Relaxed structures: P-4m2 HgCdTe2(001) [zincblende (100)] on Pnma CaSc2O4(001)

4 cells of HgCdTe2(001) on 3 of CaSc2O4(001), with [100] along [010]; the film is strained by +2.2% and +2.2% in the plane and −3.2% along its normal. The learned potential PET-MAD placed the film on the substrate, for up to three pairs of terminations. DFT then relaxed up to 6 Å on each side of the interface, with the rest of the substrate held and the rest of the film rigid, and the same atoms of each slab alone.

The strained slab of P-4m2 HgCdTe2(001) [zincblende (100)] alone (16 Cd, 16 Hg and 32 Te atoms), relaxed in r2SCAN+rVV10:
64
Lattice="9.4184 0 0 0 9.4215 0 0 0 35.84" pbc="T T F"
Hg 2.394 0.156 6.641
Hg 7.104 4.867 6.641
Te 7.103 2.224 6.745
Te 2.393 2.799 6.747
Te 2.393 6.935 6.745
Te 7.102 7.509 6.746
Cd 0.038 2.508 8.393
Cd 4.749 2.509 8.392
Cd 0.039 7.219 8.392
Cd 4.748 7.219 8.393
Te 0.05 0.153 9.99
Te 4.734 0.153 9.99
Te 0.025 4.864 9.99
Te 4.76 4.864 9.99
Hg 2.392 0.153 11.577
Hg 7.101 0.153 11.577
Hg 2.392 4.864 11.577
Hg 7.101 4.864 11.577
Te 2.392 2.508 13.17
Te 7.101 2.508 13.17
Te 2.392 7.219 13.17
Te 7.101 7.219 13.17
Cd 0.037 2.508 14.748
Cd 4.747 2.508 14.748
Cd 0.037 7.219 14.748
Cd 4.747 7.219 14.748
Te 0.037 0.153 16.327
Te 4.747 0.153 16.327
Te 0.037 4.864 16.327
Te 4.747 4.864 16.327
Hg 2.392 0.153 17.919
Hg 7.101 0.153 17.919
Hg 2.392 4.864 17.919
Hg 7.101 4.864 17.919
Te 2.392 2.508 19.512
Te 7.101 2.508 19.512
Te 2.392 7.219 19.512
Te 7.101 7.219 19.512
Cd 0.037 2.508 21.09
Cd 4.747 2.508 21.09
Cd 0.037 7.219 21.09
Cd 4.747 7.219 21.09
Te 0.037 0.153 22.669
Te 4.747 0.153 22.669
Te 0.037 4.864 22.669
Te 4.747 4.864 22.669
Hg 2.392 0.153 24.261
Hg 7.101 0.153 24.261
Hg 2.392 4.864 24.261
Hg 7.101 4.864 24.261
Te 2.389 2.519 25.862
Te 7.099 2.497 25.863
Te 2.39 7.207 25.863
Te 7.098 7.23 25.862
Cd 0.035 2.514 27.445
Cd 4.743 2.507 27.443
Cd 0.034 7.218 27.443
Cd 4.744 7.225 27.445
Te 0.323 0.154 29.091
Te 4.472 0.154 29.103
Te 5.032 4.864 29.091
Te 9.181 4.865 29.103
Hg 7.108 0.154 29.197
Hg 2.399 4.865 29.197
